Relaxed surfaces of Nb7Cu3O19 (R-3c)

Miller indices refer to the conventional cell with roughly a = 6.2 Å, c = 60.7 Å. A slab's termination, or an adsorbate's site, needn't be the most stable one. Unless it was free, the lattice is the bulk crystal's, which may come from another functional.

A (10-11) slab (12 Cu, 28 Nb and 76 O atoms), relaxed in r2SCAN+U with the first 46 atoms held:
116
Lattice="6.249 0 0 -3.1245 20.3182 0 0 0 25.6688" pbc="T T F"
O 1.888 5.009 10.836
Nb 1.995 6.912 10.862
O 0 7.253 10.976
Nb 2.003 3.141 11.194
O 1.639 1.119 11.35
O 0 3.184 11.339
O -0.749 17.166 11.43
O 3.904 7.012 11.489
Nb 0 0 11.622
Cu 3.125 0 11.622
Cu -1.562 10.159 11.622
Cu 1.562 10.159 11.622
O 3.873 3.153 11.815
O -0.779 13.306 11.756
O 3.125 17.135 11.906
O 1.486 19.199 11.895
Nb 1.122 17.177 12.051
O 3.125 13.065 12.269
Nb 1.129 13.406 12.382
O 1.237 15.309 12.408
Nb -0.873 7.084 12.797
O 1.596 7.127 12.78
O -0.671 9.131 12.919
O 0.968 11.415 12.888
O 5.578 1.268 13.021
O -0.651 5.2 12.97
Nb 5.376 3.315 13.142
O -2.156 19.302 13.052
O 1.596 3.272 13.16
O -1.888 15.409 13.532
Nb -1.995 17.311 13.558
O 0 17.652 13.671
Nb -2.003 13.541 13.889
O -1.639 11.518 14.045
O 0 13.583 14.034
O 3.873 7.247 14.125
O 2.345 17.411 14.184
Cu 1.562 0.24 14.318
Cu 4.687 0.24 14.318
Nb 0 10.399 14.318
Cu 3.125 10.399 14.318
O 3.904 3.388 14.451
O 2.376 13.552 14.51
O 0 7.216 14.601
O 1.639 9.28 14.59
Nb 2.003 7.258 14.746
O 2.235 4.754 7.013
O 4.44 6.596 7.223
O 2.054 1.248 7.342
Nb 2.651 6.597 7.453
O 2.488 8.602 7.46
O 4.47 2.915 7.697
O 1.047 18.673 7.689
Nb 2.539 2.915 7.79
O 1.024 14.946 7.851
O 3.11 16.905 8.25
Nb 1.144 16.974 8.326
O 1.429 11.07 8.435
O 0.713 6.783 8.526
O 3.111 13.025 8.486
Nb 1.241 13.276 8.646
Cu -1.633 20.246 8.665
Cu -0.139 10.051 8.83
Cu 1.523 20.075 8.823
O 0.779 3.065 8.9
Nb 2.848 9.839 8.908
O -0.706 16.966 8.902
O 4.695 8.821 9.017
O 3.144 6.592 9.239
O -0.604 12.863 9.18
Nb -0.982 6.824 9.264
Nb 5.256 3.011 9.526
O 3.134 2.751 9.618
O 5.098 4.974 9.619
Nb -2.276 17.043 9.96
O 5.305 1.063 10.076
O 1.603 17.064 10.147
O -2.425 19.143 10.117
O 3.724 11.049 10.225
O 3.919 15.063 10.228
O 2.035 8.868 10.296
Nb 4.075 13.236 10.291
O 1.624 13.485 10.443
O -0.015 3.21 15.051
Nb 1.967 3.444 15.085
O 1.859 5.324 15.07
O -1.603 17.361 15.506
Nb 0.874 17.495 15.534
O 0.672 19.542 15.521
O -1.063 9.424 15.632
O 2.064 1.357 15.699
O 0.537 15.682 15.736
O 0.702 11.694 15.768
O -1.542 13.793 15.798
Nb 0.826 13.745 15.945
Nb 4.854 7.448 16.256
Nb 4.792 3.682 16.419
O 2.913 7.574 16.415
O 5.134 5.492 16.529
O 2.928 3.55 16.772
O 2.369 17.576 16.796
Cu 2.267 11.511 16.873
Cu 4.578 10.641 16.952
O 2.381 14.095 17.011
Nb -0.475 20.222 16.994
Nb -2.091 17.516 17.319
O -0.181 18.15 17.324
O 5.607 2.651 17.623
Nb -1.997 13.834 17.589
O -0.091 13.655 17.722
Cu 5.996 0.779 17.782
O -0.739 7.934 17.76
O -2.201 19.544 17.756
O 3.822 12.018 17.98
O 3.764 0.573 18.137
O -1.988 15.825 18.131

A (1 0 -1 10) slab (18 Cu, 42 Nb and 114 O atoms), relaxed in r2SCAN+U with the first 66 atoms held:
174
Lattice="6.249 0 0 0 27.1107 0 0 0 26.8996" pbc="T T F"
O 3.873 5.612 11.43
O 5.5 19.167 11.43
Nb 2.003 0.569 11.526
O 5.281 8.294 11.457
Nb 1.122 14.124 11.526
O 4.093 21.85 11.457
O 0 0.689 11.617
O 3.125 14.244 11.617
O 5.598 3.28 11.724
Cu 1.562 10.058 11.724
Cu 4.687 10.058 11.724
O 3.776 16.835 11.724
Cu 1.562 23.613 11.724
Cu 4.687 23.613 11.724
O 0 5.871 11.831
O 3.125 19.427 11.831
Nb 2.003 5.991 11.922
Nb 1.122 19.547 11.922
O 3.873 0.948 12.018
O 4.093 11.821 11.991
O 5.5 14.503 12.018
O 5.281 25.376 11.991
O 3.125 7.339 12.938
O 1.486 12.594 12.858
O 0 20.895 12.938
O 1.639 26.149 12.858
O 1.596 1.846 13.026
Nb 5.376 1.87 12.986
O 1.528 15.402 13.026
Nb 3.998 15.426 12.986
Nb 5.12 6.998 13.051
Nb 4.254 20.553 13.051
O 1.888 4.705 13.323
O 1.237 18.261 13.323
O 2.454 10.006 13.378
O 0.671 23.562 13.378
O 0.779 7.452 13.494
O 2.345 21.007 13.494
Cu 0 11.858 13.744
Nb 3.125 11.858 13.744
Nb 0 25.414 13.744
Cu 3.125 25.414 13.744
O 3.904 2.709 13.994
O 5.47 16.265 13.994
O 5.578 0.154 14.11
O 3.795 13.71 14.11
O 5.012 5.456 14.165
O 4.361 19.011 14.165
Nb 1.995 3.163 14.437
Nb 1.129 16.718 14.437
O 0 2.822 14.549
Nb 2.251 8.291 14.501
O 4.721 8.315 14.462
O 3.125 16.377 14.549
Nb 0.873 21.846 14.501
O 4.653 21.87 14.462
O 4.763 11.123 14.63
O 4.61 24.678 14.63
O 0.749 9.213 15.47
O 2.156 11.895 15.497
O 2.376 22.768 15.47
O 0.968 25.451 15.497
Nb 5.127 4.17 15.566
Nb 4.246 17.725 15.566
O 3.125 4.29 15.657
O 0 17.845 15.657
O 4.453 9.606 5.979
O 4.706 23.928 6.281
O 3.874 15.822 6.444
O 3.072 2.465 7.415
Nb 4.153 10.328 7.49
O 2.342 10.887 7.563
O 0.199 16.011 7.63
Cu 1.568 6.571 7.724
O 1.319 13.504 7.736
Cu 1.559 20.259 7.66
O 1.026 24.416 7.728
O 2.385 26.819 7.721
O 2.426 4.963 7.836
O 0.779 18.639 7.84
Nb 5.419 24.022 7.825
O 2.385 21.873 7.857
O 0.134 3.247 8.015
O 0.772 8.176 7.977
O 5.572 11.493 7.973
Nb 4.557 15.929 7.999
Nb 4.666 2.418 8.274
Cu 3.91 6.066 8.277
Cu 5.488 19.651 8.389
Nb 1.139 12.04 8.565
Nb 1.866 3.445 8.835
O 3.059 17.091 8.801
O 4.873 22.476 8.841
O 4.4 25.304 8.846
Nb 2.219 25.498 8.791
O 4.491 8.948 8.879
Nb 1.076 17.085 8.906
O 4.4 14.335 9.017
O 4.955 0.856 9.1
O 5.544 6.136 9.191
O 3.824 19.89 9.305
O 5.386 17.308 9.54
Nb 3.011 21.835 9.549
O 4.016 3.559 9.585
Nb 0.053 8.446 9.616
Cu 3.056 8.095 9.682
O 2.837 12.32 9.795
Cu 6.214 21.712 9.866
O 0.556 26.057 9.853
O 1.919 1.821 10.035
O 0.812 10.073 10.014
O 2.46 23.617 10.053
O 1.198 15.4 10.19
O 1.354 4.534 10.323
O 0.083 12.783 10.335
Nb 3.862 18.244 10.406
Nb 5.4 4.815 10.541
Nb 4.334 13.165 10.497
O 1.633 18.242 10.485
O 3.056 26.341 10.52
Nb 5.089 26.577 10.489
O 1.592 7.355 10.573
O 1.517 21.035 10.612
Cu 1.554 0.042 15.775
O 0.684 20.52 15.784
Nb 4.22 23.11 15.821
Cu 5.099 0.436 15.934
O 2.192 1.764 15.916
O 2.27 6.859 15.895
O 3.178 9.412 15.978
Nb 5.21 9.743 15.987
Cu 1.668 13.618 15.971
Cu 4.338 13.818 15.984
O 1.034 15.402 16.014
O 6.242 23.081 15.976
O 0.719 4.501 16.146
O 2.437 18.248 16.144
O 4.811 5.798 16.654
O 4.482 16.434 17.042
O 4.905 2.783 17.076
Nb 0.825 19.003 17.097
O 3.248 24.646 17.113
Nb 2.101 5.559 17.243
O 0.255 10.57 17.25
O 4.927 19.302 17.164
Nb 1.286 23.953 17.169
O 4.257 11.322 17.309
Nb 2.348 10.701 17.441
O 5.094 8.433 17.536
O 4.296 22.176 17.456
Nb 2.978 2.124 17.617
O 4.281 0.366 17.679
O 5.289 14.02 17.697
Nb 0.171 15.662 17.69
Cu 0.147 1.886 17.861
Cu 3.066 15.537 17.938
Nb 5.045 6.76 18.142
O 6.216 24.996 18.116
O 2.537 3.819 18.175
O 1.557 12.367 18.207
O 0.448 17.53 18.209
Nb 3.861 20.477 18.243
O 0.614 6.077 18.323
Nb 5.871 12.145 18.313
O 2.025 19.854 18.261
O 1.627 22.676 18.265
Nb 4.427 25.669 18.295
O 1.77 1.202 18.601
O 3.302 6.319 18.682
O 2.415 9.577 18.73
O 1.435 15.118 18.82
O 4.53 20.444 19.801
O 5.519 11.834 19.946
O 3.867 25.614 19.897

A (1 0 -1 10) slab (30 Cu, 70 Nb and 190 O atoms), relaxed in r2SCAN+U with the first 66 atoms held:
290
Lattice="6.249 0 0 0 27.1107 0 0 0 34.9793" pbc="T T F"
O 0.749 9.213 15.47
O 2.156 11.895 15.497
O 2.376 22.768 15.47
O 0.968 25.451 15.497
Nb 5.127 4.17 15.566
Nb 4.246 17.725 15.566
O 3.125 4.29 15.657
O 0 17.845 15.657
Cu 1.562 0.103 15.764
Cu 4.687 0.103 15.764
O 2.473 6.881 15.764
Cu 1.562 13.659 15.764
Cu 4.687 13.659 15.764
O 0.651 20.436 15.764
O 3.125 9.472 15.87
O 0 23.028 15.87
O 2.156 1.867 16.031
Nb 5.127 9.592 15.961
O 0.968 15.422 16.031
Nb 4.246 23.148 15.961
O 0.749 4.549 16.058
O 2.376 18.104 16.058
O 4.763 2.639 16.898
O 4.61 16.195 16.898
Nb 2.251 5.471 17.026
O 0 10.94 16.978
Nb 0.873 19.027 17.026
O 3.125 24.496 16.978
O 4.721 5.447 17.065
Nb 1.995 10.599 17.091
O 4.653 19.003 17.065
Nb 1.129 24.154 17.091
O 3.795 0.052 17.418
O 5.012 8.306 17.363
O 5.578 13.607 17.418
O 4.361 21.862 17.363
O 3.904 11.053 17.534
O 5.47 24.608 17.534
Cu 0 1.904 17.784
Nb 3.125 1.904 17.784
Nb 0 15.459 17.784
Cu 3.125 15.459 17.784
O 0.779 6.31 18.033
O 2.345 19.866 18.033
O 2.454 3.755 18.15
O 0.671 17.311 18.15
O 1.888 9.057 18.205
O 1.237 22.612 18.205
Nb 5.12 6.764 18.477
O 1.596 11.916 18.502
Nb 5.376 11.892 18.541
Nb 4.254 20.319 18.477
Nb 3.998 25.447 18.541
O 1.528 25.471 18.502
O 3.125 6.423 18.589
O 0 19.978 18.589
O 1.486 1.168 18.67
O 1.639 14.724 18.67
O 4.093 1.941 19.537
O 3.873 12.814 19.51
O 5.281 15.496 19.537
O 5.5 26.369 19.51
Nb 2.003 7.771 19.606
Nb 1.122 21.326 19.606
O 0 7.891 19.697
O 3.125 21.446 19.697
O 4.488 9.592 6.146
O 3.852 15.643 6.442
O 4.625 24.284 6.473
O 3.091 2.189 7.12
O 0.208 2.613 7.33
O 2.248 10.779 7.486
O 2.296 4.789 7.593
Cu 1.411 6.402 7.566
Nb 4.106 10.38 7.602
O 0.176 15.88 7.566
Cu 1.55 20.233 7.562
O 0.989 24.185 7.606
O 0.732 18.622 7.684
O 2.491 21.768 7.792
O 1.803 26.879 7.819
O 0.609 7.991 7.907
Nb 4.707 2.143 8.004
O 5.586 11.54 8.008
O 1.516 13.437 8.004
Nb 4.524 15.774 8
Nb 5.364 24.184 8.005
Nb 1.747 3.131 8.296
Cu 5.478 19.668 8.303
Cu 3.665 5.881 8.371
Nb 1.158 11.896 8.625
O 2.986 16.944 8.727
Nb 1.016 17.078 8.727
Nb 1.887 25.439 8.747
O 4.857 22.529 8.902
O 3.945 25.283 8.925
O 4.401 9.018 8.998
O 4.423 14.177 9.034
O 4.796 0.707 9.064
O 4.207 3.498 9.124
O 3.823 19.797 9.258
O 5.157 6.345 9.416
O 5.309 17.282 9.353
Nb 6.175 8.264 9.544
Nb 3.022 21.792 9.504
O 0.601 4.166 9.552
O 0.02 25.537 9.572
Cu 2.951 8.077 9.708
O 3.11 11.86 9.733
Cu 6.247 21.665 9.798
O 1.961 1.958 9.869
O 0.743 9.899 9.999
O 2.303 23.462 10.023
O 1.034 15.489 10.176
Nb 3.771 18.189 10.33
O 0.183 12.699 10.384
O 1.67 18.156 10.364
Nb 5.303 4.698 10.46
O 1.488 7.229 10.519
Nb 4.385 12.954 10.474
O 2.595 26.335 10.532
Nb 4.667 26.392 10.505
O 1.515 20.894 10.559
O 3.368 5.161 11.145
O 6.177 0.489 11.306
O 5.549 18.948 11.284
Nb 1.807 0.816 11.407
O 4.173 21.693 11.429
O 5.245 8.137 11.545
O 3.088 14.03 11.453
Nb 1.028 14.25 11.461
O 3.791 16.667 11.637
O 5.384 3.132 11.666
Cu 1.543 10.028 11.688
Cu 1.504 23.532 11.687
O 6.196 5.679 11.819
O 3.133 19.292 11.849
Nb 1.014 19.412 11.81
Cu 4.58 23.478 11.784
O 3.816 0.785 11.862
Cu 4.889 9.953 11.869
Nb 1.986 6.028 11.981
O 5.447 14.371 12.03
O 5.029 25.289 12.025
O 4.302 11.707 12.16
Nb 5.192 1.789 12.933
O 1.457 1.925 12.902
O 1.462 12.485 12.85
Nb 3.937 15.403 12.941
O 1.548 26.266 12.929
O 3.134 7.186 12.96
O 1.617 15.336 13.006
Nb 4.164 20.583 13.032
O 0.009 20.757 12.968
Nb 5.231 7.067 13.147
O 2.466 9.919 13.335
O 1.231 18.187 13.298
O 0.628 23.562 13.329
O 1.782 4.659 13.351
O 0.796 7.412 13.53
O 2.391 21.086 13.539
Cu 6.182 11.727 13.662
Nb 3.056 11.919 13.702
Nb 0.076 25.389 13.777
Cu 3.103 25.507 13.754
O 3.752 2.568 13.887
O 5.481 16.183 13.93
O 5.498 0.134 14.037
O 4.999 5.39 14.127
O 3.77 13.671 14.117
O 4.352 18.982 14.178
Nb 1.111 16.713 14.429
O 6.173 2.801 14.521
Nb 1.897 3.184 14.474
Nb 2.295 8.347 14.518
O 4.68 8.261 14.508
O 3.119 16.375 14.518
Nb 0.811 21.812 14.492
O 4.737 21.89 14.455
O 4.733 11.049 14.69
O 4.594 24.724 14.651
Cu 1.539 3.683 19.802
Cu 4.686 3.712 19.825
O 5.611 10.466 19.807
Cu 1.554 17.21 19.822
Cu 4.733 17.29 19.81
O 3.772 24.06 19.767
O 0.015 13.051 19.89
Nb 2.005 13.266 20.007
O 3.115 26.609 19.955
Nb 1.109 26.739 19.986
O 5.263 5.484 20.118
O 3.877 8.142 20.134
O 4.164 19.071 20.067
O 5.529 21.75 20.069
O 1.714 6.223 20.909
O 1.503 19.803 20.874
O 6.239 0.969 21.01
Nb 5.396 9.063 21.032
Nb 4.263 0.552 21.127
O 1.633 9.081 21.084
O 3.137 14.502 21.117
O 1.677 22.647 21.128
Nb 3.946 22.6 21.092
Nb 5.169 14.218 21.162
O 1.956 11.914 21.443
O 0.651 3.659 21.469
O 0.823 14.55 21.523
O 2.475 17.148 21.469
Cu 6.22 18.924 21.505
O 1.163 25.562 21.495
O 2.38 1.162 21.612
Cu 3.327 5.468 21.587
Nb 3.03 18.953 21.842
Nb 0.159 5.543 21.878
O 5.565 23.43 21.882
O 3.972 10.001 22.115
O 5.023 12.52 22.077
O 5.661 7.364 22.197
O 3.841 21 22.16
Nb 0.995 23.898 22.42
O 4.731 2.036 22.489
Nb 1.998 10.436 22.519
O 4.316 26.377 22.463
Nb 0.867 1.898 22.575
O 0.036 9.922 22.631
O 4.844 18.251 22.592
O 3.191 23.849 22.647
O 4.662 15.404 22.683
O 4.684 4.88 22.815
Nb 2.317 15.419 22.785
O 0.694 16.252 23.329
Nb 5.115 11.283 23.485
O 2.342 19.274 23.483
O 2.424 2.888 23.575
O 1.09 5.449 23.566
O 0.553 0.54 23.757
Nb 4.265 3.261 23.819
Cu 1.672 7.173 23.843
O 2.322 8.887 23.899
Cu 4.428 21.136 23.907
Cu 5.215 7.628 24.006
O 3.19 11.28 24.035
O 2.284 13.981 24.028
Nb 5.281 16.951 23.993
O 1.057 22.696 24.022
O 5.991 24.857 24.004
Nb 3.838 25.101 23.958
O 0.086 3.142 24.075
O 0.816 11.595 24.071
O 3.133 16.681 24.109
Cu 1.916 20.985 24.413
O 2.155 25.575 24.435
O 5.017 13.049 24.5
O 0.449 17.881 25.091
Nb 1.352 4.029 25.222
O 3.235 4.828 25.206
O 5.041 10.012 25.201
O 4.401 18.525 25.293
Nb 0.304 26.346 25.322
Nb 2 12.592 25.416
O 4.177 23.741 25.362
O 4.566 26.738 25.378
O 4.394 2.415 25.504
Nb 2.473 18.023 25.542
O 5.275 21.314 25.55
Nb 3.11 9.418 25.554
O 5.182 15.694 25.566
Nb 6.175 23.161 25.567
O 4.39 7.593 25.716
Cu 0.289 9.074 25.906
Nb 5.07 13.946 26.019
O 1.685 19.77 26.109
O 0.041 5.021 26.174
Nb 5.97 19.511 26.16
Cu 2.737 22.934 26.219
O 1.918 2.686 26.279
Nb 4.492 5.79 26.337
O 1.553 0.134 26.351
Nb 3.315 1.037 26.353
O 2.451 11.006 26.398
O 1.955 8.397 26.518
O 0.556 13.187 26.471
O 0.13 24.898 26.486
O 3.362 13.473 26.589
O 1.038 22.491 26.809
O 2.48 17.039 26.932
O 5.639 19.245 27.799
O 3.853 1.008 27.95
O 3.954 5.769 27.944

A (0 1 -1 14) slab (24 Cu, 56 Nb and 152 O atoms), relaxed in r2SCAN+U with the first 116 atoms held:
232
Lattice="6.249 0 0 0 32.3635 0 0 0 30.1029" pbc="T T F"
O 4.721 10.357 11.747
O 4.653 26.539 11.747
Nb 2.251 10.395 11.773
Nb 0.873 26.577 11.773
O 5.012 13.254 11.908
O 4.361 29.435 11.908
O 3.873 15.977 12.207
O 5.5 32.158 12.207
O 1.639 6.449 12.336
O 1.486 22.631 12.336
O 0 15.563 12.445
O 3.125 31.744 12.445
O 3.125 8.785 12.641
O 0.779 9.345 12.558
Nb 2.003 15.466 12.56
O 0 24.967 12.641
O 2.345 25.527 12.558
Nb 1.122 31.647 12.56
Nb 5.12 8.879 12.988
Nb 4.254 25.061 12.988
O 3.795 1.842 13.109
O 5.578 18.024 13.109
Cu 1.562 3.491 13.247
Cu 4.687 3.491 13.247
O 2.473 11.582 13.247
Cu 1.562 19.673 13.247
Cu 4.687 19.673 13.247
O 0.651 27.764 13.247
O 5.578 5.14 13.385
O 3.795 21.322 13.385
Nb 5.12 14.285 13.506
Nb 4.254 30.467 13.506
Nb 2.003 7.699 13.934
O 0.779 13.819 13.936
O 3.125 14.379 13.853
Nb 1.122 23.88 13.934
O 2.345 30.001 13.936
O 0 30.561 13.853
O 0 7.601 14.049
O 3.125 23.783 14.049
O 1.486 0.533 14.158
O 1.639 16.715 14.158
O 3.873 7.188 14.287
O 5.5 23.369 14.287
O 5.012 9.911 14.587
O 4.361 26.092 14.587
Nb 2.251 12.769 14.721
O 4.721 12.807 14.747
Nb 0.873 28.951 14.721
O 4.653 28.989 14.747
Cu 0 1.38 14.939
Nb 3.125 1.38 14.939
O 5.281 15.809 14.885
Nb 0 17.561 14.939
Cu 3.125 17.561 14.939
O 4.093 31.991 14.885
O 2.156 3.132 14.994
O 0.968 19.314 14.994
O 1.596 6.134 15.131
O 1.528 22.316 15.131
Nb 5.376 6.172 15.158
Nb 3.998 22.354 15.158
O 1.888 9.031 15.292
O 1.237 25.212 15.292
O 0.749 11.753 15.591
O 2.376 27.935 15.591
O 4.763 2.226 15.72
O 4.61 18.408 15.72
O 3.125 11.34 15.829
O 0 27.521 15.829
O 3.904 5.122 15.942
Nb 5.127 11.242 15.945
O 5.47 21.304 15.942
Nb 4.246 27.424 15.945
O 0 4.562 16.025
O 3.125 20.743 16.025
Nb 1.995 4.656 16.372
Nb 1.129 20.838 16.372
O 2.454 13.801 16.494
O 0.671 29.983 16.494
O 5.598 7.359 16.631
Cu 1.562 15.45 16.631
Cu 4.687 15.45 16.631
O 3.776 23.541 16.631
Cu 1.562 31.632 16.631
Cu 4.687 31.632 16.631
O 2.454 0.917 16.769
O 0.671 17.099 16.769
Nb 1.995 10.062 16.891
Nb 1.129 26.244 16.891
O 0 10.156 17.237
O 3.125 26.338 17.237
Nb 5.127 3.475 17.318
O 3.904 9.596 17.321
Nb 4.246 19.657 17.318
O 5.47 25.777 17.321
O 3.125 3.378 17.434
O 0 19.56 17.434
O 4.763 12.492 17.543
O 4.61 28.674 17.543
O 0.749 2.965 17.671
O 2.376 19.146 17.671
O 1.888 5.687 17.971
O 1.237 21.869 17.971
Nb 5.376 8.546 18.105
O 1.596 8.584 18.132
Nb 3.998 24.728 18.105
O 1.528 24.765 18.132
O 2.156 11.586 18.269
Cu 0 13.338 18.324
Nb 3.125 13.338 18.324
O 0.968 27.767 18.269
Nb 0 29.52 18.324
Cu 3.125 29.52 18.324
O 4.093 15.091 18.378
O 5.281 31.273 18.378
O 5.419 15.035 6.95
O 3.954 31.217 6.95
O 2.103 9.281 7.037
O 1.022 25.463 7.037
Cu 0.304 9.113 7.385
Cu 2.82 25.294 7.385
O 4.766 8.736 7.854
O 4.608 24.918 7.854
Nb 3.276 9.826 8.285
O 2.216 11.629 8.293
Nb 6.098 26.008 8.285
O 0.908 27.811 8.293
Nb 5.025 14.661 8.559
Nb 4.349 30.843 8.559
O 1.239 2.74 8.807
Cu 5.654 7.39 8.814
O 3.17 14.152 8.77
O 1.885 18.922 8.807
Cu 3.719 23.572 8.814
O 6.204 30.334 8.77
O 4.734 11.189 8.919
O 4.64 27.371 8.919
O 0.001 13.334 9.279
O 3.123 29.516 9.279
Nb 1.934 12.926 9.542
Nb 1.19 29.108 9.542
O 0.554 6.227 9.718
O 5.462 16.106 9.664
O 2.57 22.409 9.718
O 3.912 32.288 9.664
Cu 1.73 7.663 9.924
Cu 1.394 23.845 9.924
O 2.615 9.319 10.007
O 0.509 25.501 10.007
Nb 0.784 2.436 10.422
Nb 2.34 18.618 10.422
O 5.168 2.027 10.624
Nb 5.172 11.793 10.617
O 4.205 18.209 10.624
Nb 4.201 27.974 10.617
O 3.094 11.969 10.739
O 0.03 28.15 10.739
O 0.782 11.363 10.786
O 2.343 27.544 10.786
O 4.606 4.789 10.852
O 4.767 20.97 10.852
O 1.881 1.043 11.221
O 1.894 14.283 11.187
O 1.243 17.224 11.221
O 1.23 30.465 11.187
Nb 3.965 0.799 11.389
Nb 6.03 5.773 11.429
Nb 5.408 16.98 11.389
Nb 3.343 21.955 11.429
O 1.064 3.966 11.481
O 2.061 20.148 11.481
Cu 3.071 5.526 11.593
Cu 0.054 21.708 11.593
O 5.221 7.475 11.651
O 4.153 23.657 11.651
O 5.074 5.178 18.397
O 4.3 21.36 18.397
Nb 2.238 1.889 18.466
Nb 0.887 18.071 18.466
O 4.832 2.212 18.6
O 4.542 18.393 18.6
O 1.468 14.262 19.011
O 1.657 30.444 19.011
O 3.858 7.47 19.093
O 5.516 23.651 19.093
Nb 1.981 6.941 19.269
Nb 1.143 23.123 19.269
O 3.262 0.579 19.394
O 0.842 0.875 19.399
Cu 0.752 11.042 19.441
O 6.111 16.761 19.394
O 2.282 17.057 19.399
Cu 2.372 27.223 19.441
O 0.022 7.382 19.522
O 3.103 23.564 19.522
O 5.576 9.735 19.665
O 3.798 25.917 19.665
Nb 5.087 5.909 19.989
Cu 4.656 11.274 19.991
O 3.729 12.828 19.98
Nb 4.287 22.09 19.989
Cu 4.717 27.456 19.991
O 5.645 29.01 19.98
Nb 4.247 16.059 20.082
Nb 5.127 32.24 20.082
O 2.257 3.177 20.178
O 0.868 19.359 20.178
O 5.129 4.058 20.676
O 0.853 5.672 20.71
Nb 1.124 15.803 20.667
O 4.244 20.24 20.676
O 2.271 21.854 20.71
Nb 2.001 31.985 20.667
O 3.232 5.898 20.795
O 6.141 22.08 20.795
O 5.556 15.018 20.937
O 3.817 31.2 20.937
O 2.962 15.199 21.078
O 0.162 31.381 21.078
O 5.06 1.405 21.522
Nb 2.073 4.292 21.527
O 4.313 17.586 21.522
Nb 1.051 20.473 21.527
O 2.066 0.741 21.989
O 1.058 16.922 21.989
Nb 5.143 3.061 22.162
Nb 4.23 19.242 22.162
O 0.634 3.699 22.678
O 2.491 19.881 22.678
O 3.503 3.846 22.786
O 5.871 20.027 22.786

A (0001) slab (12 Cu, 28 Nb and 76 O atoms), relaxed in r2SCAN+U with the first 66 atoms held:
116
Lattice="6.249 0 0 0 10.8236 0 0 0 35.0179" pbc="T T F"
Cu 1.562 0.902 12.449
Cu 4.687 0.902 12.449
Nb 0 3.608 12.449
Cu 3.125 3.608 12.449
Cu 1.562 6.314 12.449
Cu 4.687 6.314 12.449
Cu 0 9.02 12.449
Nb 3.125 9.02 12.449
O 0.671 2.102 13.588
O 4.61 3.78 13.588
O 0.968 4.941 13.588
O 3.795 7.514 13.588
O 1.486 9.192 13.588
O 4.093 10.353 13.588
O 0 0 15.287
O 3.125 5.412 15.287
O 2.345 0.489 15.573
Nb 0.873 1.799 15.617
O 4.653 1.786 15.573
O 2.376 3.136 15.573
O 0 3.608 15.646
Nb 4.246 3.756 15.617
Nb 1.129 5.269 15.617
O 5.47 5.901 15.573
O 1.528 7.198 15.573
Nb 3.998 7.211 15.617
O 5.5 8.548 15.573
O 3.125 9.02 15.646
Nb 1.122 9.167 15.617
Nb 4.254 10.68 15.617
O 0.651 1.804 17.509
O 4.361 3.946 17.509
O 1.237 5.074 17.509
O 3.776 7.216 17.509
O 1.237 9.358 17.509
O 4.361 10.486 17.509
O 0 0 19.372
O 2.376 0.472 19.445
Nb 0.873 1.808 19.401
O 4.653 1.822 19.445
O 2.345 3.118 19.445
Nb 4.254 3.751 19.401
Nb 1.122 5.264 19.401
O 3.125 5.412 19.372
O 5.5 5.884 19.445
O 1.528 7.233 19.445
Nb 3.998 7.22 19.401
O 5.47 8.53 19.445
Nb 1.129 9.163 19.401
Nb 4.246 10.676 19.401
O 0 3.608 19.731
O 3.125 9.02 19.731
O 0.671 1.505 21.43
O 4.093 4.078 21.43
O 1.486 5.24 21.43
O 3.795 6.917 21.43
O 0.968 9.49 21.43
O 4.61 10.652 21.43
Nb 0 0 22.568
Cu 3.125 0 22.568
Cu 1.562 2.706 22.568
Cu 4.687 2.706 22.568
Cu 0 5.412 22.568
Nb 3.125 5.412 22.568
Cu 1.562 8.118 22.568
Cu 4.687 8.118 22.568
O 2.372 0.052 7.201
O 2.25 3.4 7.296
O 1.703 7.33 7.264
O 5.95 3.604 8.485
Nb 1.818 3.334 8.928
Nb 1.918 7.206 8.932
O 3.373 8.826 8.921
Nb 2.409 10.718 8.879
O 4.736 0.085 9.03
O 3.672 6.238 8.96
O 0.69 1.523 9.143
O 5.951 7.245 9.193
O 0.863 9.447 9.189
O 1.18 5.311 9.276
O 3.068 1.713 9.371
Nb 5.033 2.076 9.392
Nb 5.244 5.292 9.362
Nb 5.236 9.041 9.426
O 3.886 3.836 9.566
O 5.476 5.132 11.248
O 4.875 8.936 11.249
O 5.258 2.229 11.259
O 2.262 7.668 11.318
O 1.529 3.451 11.358
O 2.528 10.488 11.357
O 1.529 0.157 23.66
O 2.528 3.944 23.661
O 2.262 6.764 23.699
O 5.258 1.379 23.759
O 4.875 5.496 23.769
O 5.476 9.3 23.77
O 3.886 10.596 25.452
Nb 5.033 1.532 25.626
O 3.068 1.895 25.646
Nb 5.236 5.391 25.592
O 1.18 9.12 25.742
Nb 5.244 9.14 25.656
O 0.863 4.985 25.829
O 5.951 7.187 25.825
O 0.69 2.085 25.875
O 4.736 3.523 25.988
Nb 1.818 0.274 26.09
Nb 2.409 3.713 26.139
O 3.373 5.606 26.097
Nb 1.918 7.225 26.086
O 3.672 8.194 26.058
O 5.95 0.003 26.533
O 2.25 0.208 27.722
O 2.372 3.556 27.817
O 1.703 7.102 27.754
